Relaxed surfaces of BiGaO3 (Pcca)

Miller indices refer to the conventional cell with roughly a = 5.4 Å, b = 5.2 Å, c = 9.9 Å. A slab's termination, or an adsorbate's site, needn't be the most stable one. Unless it was free, the lattice is the bulk crystal's, which may come from another functional.

A (001) slab (12 Bi, 12 Ga and 36 O atoms), relaxed in r2SCAN+rVV10 with the first 22 atoms held:
60
Lattice="5.1465 0 0 0 5.4117 0 0 0 44.0285" pbc="T T F"
O 3.288 0 17.086
O 1.859 2.706 17.086
Ga 2.573 1.353 18.164
Bi 0 4.059 18.428
O 1.188 0.513 19.048
O 3.959 2.193 19.048
O 1.188 3.219 20.053
O 3.959 4.898 20.053
Bi 0 1.353 20.673
Ga 2.573 4.059 20.936
O 1.859 0 22.014
O 3.288 2.706 22.014
Ga 2.573 1.353 23.092
Bi 0 4.059 23.356
O 3.959 0.513 23.976
O 1.188 2.193 23.976
O 3.959 3.219 24.981
O 1.188 4.898 24.981
Bi 0 1.353 25.601
Ga 2.573 4.059 25.864
O 3.288 0 26.942
O 1.859 2.706 26.942
O 1.751 3.113 7.368
Bi 0.265 4.213 8.368
Ga 2.44 2.133 8.713
O 4.238 2.273 9.012
O 1.518 0.63 9.292
O 1.53 3.345 9.992
O 4.269 4.934 10.463
Bi 0.098 1.411 10.789
Ga 2.691 4.27 11.123
O 1.83 0.121 12.168
O 3.255 2.808 12.163
Ga 2.597 1.452 13.249
Bi 0.019 4.083 13.506
O 3.999 0.572 14.061
O 1.224 2.243 14.178
O 3.956 3.254 15.115
O 1.189 4.929 15.145
Bi 0.003 1.374 15.742
Ga 2.565 4.063 16.015
Ga 2.582 1.357 28.014
Bi 5.144 4.08 28.287
O 1.191 0.548 28.913
O 3.958 2.223 28.884
O 3.922 4.949 29.85
O 1.147 3.277 29.967
Bi 5.127 1.377 30.523
Ga 2.55 4.158 30.78
O 1.891 0.102 31.866
O 3.316 2.827 31.861
Ga 2.455 1.564 32.905
Bi 5.048 4.117 33.239
O 0.877 2.229 33.565
O 3.616 0.639 34.036
O 3.629 3.336 34.737
O 0.908 4.979 35.016
Ga 2.706 4.839 35.316
Bi 4.881 1.507 35.661
O 3.395 0.407 36.66
